Relaxed surfaces of CaSiO3 (P21/c)

Miller indices refer to the conventional cell with roughly a = 7.1 Å, b = 7.3 Å, c = 15.4 Å, beta = 95.3°. A slab's termination, or an adsorbate's site, needn't be the most stable one. Unless it was free, the lattice is the bulk crystal's, which may come from another functional.

A (001) slab (12 Ca, 36 O and 12 Si atoms), relaxed in r2SCAN:
60
Lattice="7.0752 0 0 0 7.32 0 0 0 31.4577" pbc="T T F"
O 0.933 6.384 7.659
Ca 5.86 6.405 8.128
O 3.547 6.395 8.78
Si 1.917 6.413 8.885
O 6.041 0.765 9.565
O 6.02 4.759 9.614
O 1.647 0.438 9.849
O 1.629 5.109 9.91
O 0.649 2.764 10.191
Si 0.27 1.192 10.42
Si 0.258 4.323 10.444
Ca 3.951 0.85 10.452
Ca 3.93 4.695 10.489
O 3.907 2.727 11.702
O 3.968 6.477 11.836
O 0.108 0.914 11.994
O 0.095 4.576 12.03
Si 3.804 2.961 13.285
Ca 0.214 2.758 13.41
Si 3.794 6.149 13.382
Ca 0.176 6.402 13.366
O 3.469 4.55 13.535
O 2.504 2.187 13.944
O 2.469 6.884 14.021
O 5.105 2.627 14.175
O 5.093 6.46 14.279
O 0.525 0.924 14.98
Si 2.132 0.906 14.953
O 0.34 4.575 15.179
Ca 5.049 4.55 15.696
Ca 5.399 0.89 15.762
O 3.033 0.915 16.279
Si 1.241 4.566 16.504
O 2.848 4.584 16.478
O 5.355 2.8 17.178
O 5.344 6.287 17.283
O 0.904 3.224 17.437
O 0.869 5.847 17.513
O 6.98 0.89 17.922
Ca 3.159 6.418 18.048
Si 6.655 2.489 18.076
Ca 3.197 2.742 18.091
Si 6.644 6.621 18.172
O 3.278 0.916 19.428
O 3.265 4.574 19.463
O 6.48 2.817 19.621
O 6.542 6.387 19.755
Si 3.115 0.663 21.014
Ca 6.518 1.035 20.969
Ca 6.497 4.51 21.006
Si 3.103 4.852 21.038
O 2.724 6.424 21.267
O 1.744 1.449 21.548
O 1.726 4.098 21.609
O 4.428 1.099 21.844
O 4.407 4.425 21.892
Si 1.456 2.753 22.573
O 6.901 2.735 22.677
Ca 4.588 2.745 23.33
O 2.44 2.724 23.799

A (10-2) slab (24 Ca, 72 O and 24 Si atoms), relaxed in r2SCAN:
120
Lattice="7.32 0 0 0 19.9 0 0 0 26.7195" pbc="T T F"
O 2.689 8.79 7.629
O 0.971 18.74 7.629
Ca 4.506 7.574 8.327
Ca 6.474 17.524 8.327
Ca 1.114 7.397 8.596
Ca 2.546 17.347 8.596
O 0.968 1.472 8.666
O 2.692 11.422 8.666
Si 2.726 9.878 8.824
Si 0.934 19.828 8.824
O 6.345 6.577 9.013
O 4.635 16.527 9.013
O 2.975 6.308 9.068
O 0.685 16.258 9.068
O 4.095 9.367 9.682
O 6.885 19.317 9.682
O 1.474 9.295 9.796
O 2.186 19.245 9.796
O 6.302 3.959 9.864
O 4.678 13.909 9.864
O 2.801 3.824 10.016
O 0.859 13.774 10.016
Si 6.621 5.478 10.182
Si 4.359 15.428 10.182
Si 2.539 5.353 10.285
Si 1.121 15.303 10.285
O 0.928 5.713 10.445
O 2.732 15.663 10.445
Ca 4.589 2.604 10.518
Ca 0.878 2.708 10.503
Ca 6.391 12.554 10.518
Ca 2.782 12.658 10.503
O 6.427 9.83 10.572
O 4.553 19.78 10.572
Si 0.659 9.816 11.14
Si 4.855 9.821 11.087
Si 3.001 19.766 11.14
Si 6.125 19.771 11.087
O 6.462 1.409 11.437
O 4.518 11.359 11.437
O 2.655 1.394 11.469
O 1.005 11.344 11.469
O 5.873 5.893 11.603
O 5.107 15.843 11.603
O 3.239 5.837 11.694
O 0.421 15.787 11.694
O 0.874 8.749 12.304
O 4.606 8.771 12.25
O 2.786 18.699 12.304
O 6.374 18.721 12.25
Si 4.593 5.311 12.527
Si 6.387 15.261 12.527
O 4.617 3.706 12.618
O 6.363 13.656 12.618
O 0.935 3.71 12.883
O 2.725 13.66 12.883
Ca 2.75 7.706 13.129
Ca 0.91 17.656 13.129
Ca 6.418 7.62 13.18
Ca 4.562 17.57 13.18
Ca 2.758 2.33 13.539
Ca 0.902 12.28 13.539
Ca 6.41 2.244 13.591
Ca 4.57 12.194 13.591
O 4.595 6.24 13.836
O 6.385 16.19 13.836
O 0.957 6.244 14.101
O 2.703 16.194 14.101
Si 0.933 4.639 14.193
Si 2.727 14.589 14.193
O 4.534 1.201 14.415
O 6.446 11.151 14.415
O 0.946 1.179 14.469
O 2.714 11.129 14.469
O 6.899 4.113 15.025
O 4.081 14.063 15.025
O 2.213 4.057 15.116
O 1.447 14.007 15.116
O 2.802 8.541 15.282
O 6.315 8.556 15.25
O 0.858 18.491 15.282
O 4.665 18.506 15.25
Si 1.195 0.129 15.632
Si 4.319 0.134 15.58
Si 2.465 10.079 15.632
Si 6.661 10.084 15.58
O 2.767 0.12 16.147
O 0.893 10.07 16.147
Ca 4.538 7.242 16.217
Ca 0.929 7.346 16.201
Ca 6.442 17.192 16.217
Ca 2.731 17.296 16.201
O 4.588 4.237 16.274
O 6.392 14.187 16.274
Si 6.199 4.597 16.435
Si 4.781 14.547 16.435
Si 2.961 4.472 16.537
Si 0.699 14.422 16.537
O 6.461 6.126 16.704
O 4.519 16.076 16.704
O 5.134 0.655 16.924
O 2.642 5.991 16.856
O 5.846 10.605 16.924
O 1.018 15.941 16.856
O 0.435 0.583 17.037
O 3.225 10.533 17.037
O 2.685 3.373 17.706
O 6.635 3.642 17.651
O 0.975 13.323 17.706
O 4.345 13.592 17.651
Si 6.386 0.072 17.895
Si 4.594 10.022 17.895
Ca 4.774 2.553 18.123
O 4.628 8.478 18.054
Ca 6.206 12.503 18.123
O 6.352 18.428 18.054
Ca 0.846 2.376 18.393
Ca 2.814 12.326 18.393
O 6.349 1.16 19.091
O 4.631 11.11 19.091
